Relaxed point defects in Hf2Se (P63/mmc)

Each is one defect in a periodic cell, named by the atoms that it adds and removes. Nearby atoms may have rearranged, and its site needn't be the most stable one. Unless it was free, the lattice is the bulk crystal's, which may come from another functional.

One interstitial Cu atom (CuHf48Se24), relaxed in r2SCAN with the lattice free:
73
Lattice="-10.3806 -5.9933 0 10.3806 -5.9933 0 0 0 12.2245" pbc="T T T"
Hf -5.173 -6.99 1.133
Hf -1.739 -6.981 1.133
Hf 1.743 -6.981 1.133
Hf 5.176 -6.99 1.133
Hf 0.002 -4.068 1.149
Hf -6.857 -3.961 1.149
Hf -3.463 -4.012 1.133
Hf 3.467 -4.012 1.133
Hf 6.86 -3.961 1.149
Hf 0.002 -9.813 1.166
Hf -1.881 -1.088 1.166
Hf 1.884 -1.088 1.166
Se -3.459 -5.994 3.047
Se 3.462 -5.994 3.047
Se 0.002 -0.001 2.999
Se -1.754 -8.976 3.051
Se 1.757 -8.976 3.051
Se -6.893 -5.98 3.051
Se 0.002 -6.012 3.055
Se 6.896 -5.98 3.051
Se -5.174 -2.989 3.054
Se -1.729 -3.027 3.051
Se 1.732 -3.027 3.051
Se 5.177 -2.989 3.055
Hf 0.002 -10.004 4.928
Hf -5.187 -6.993 4.945
Hf -1.73 -6.992 4.945
Hf 1.733 -6.992 4.945
Hf 5.19 -6.993 4.945
Hf -3.459 -3.999 4.945
Hf 3.462 -3.999 4.945
Hf -1.717 -0.993 4.928
Hf 1.72 -0.993 4.928
Hf -6.921 -3.998 4.95
Hf 0.002 -3.995 4.95
Hf 6.924 -3.998 4.95
Hf -3.459 -7.99 7.233
Hf 0.002 -7.994 7.227
Hf 3.462 -7.99 7.233
Hf -8.661 -5.002 7.25
Hf -5.187 -4.996 7.233
Hf -1.73 -4.997 7.233
Hf 1.733 -4.997 7.233
Hf 5.19 -4.996 7.233
Hf 8.664 -5.002 7.25
Hf -3.457 -1.998 7.227
Hf 0.002 -1.985 7.25
Hf 3.46 -1.998 7.227
Se -1.729 -8.962 9.126
Se 1.732 -8.962 9.126
Se -6.893 -6.009 9.126
Se -3.459 -5.994 9.13
Se 0.002 -5.977 9.123
Se 3.462 -5.994 9.13
Se 6.896 -6.009 9.126
Se -5.204 -3.007 9.123
Se -1.754 -3.013 9.126
Se 1.757 -3.013 9.126
Se 5.207 -3.007 9.123
Se 0.002 -0.001 9.178
Hf -3.463 -7.977 11.044
Hf 3.467 -7.977 11.044
Hf 0.002 -7.92 11.028
Hf -5.173 -4.999 11.044
Hf -1.739 -5.007 11.044
Hf 1.743 -5.007 11.044
Hf 5.176 -4.999 11.044
Hf -8.496 -4.907 11.011
Hf 8.499 -4.907 11.011
Hf 0.002 -2.175 11.011
Hf -3.521 -2.035 11.028
Hf 3.524 -2.035 11.028
Cu 0.002 -0.001 12.201
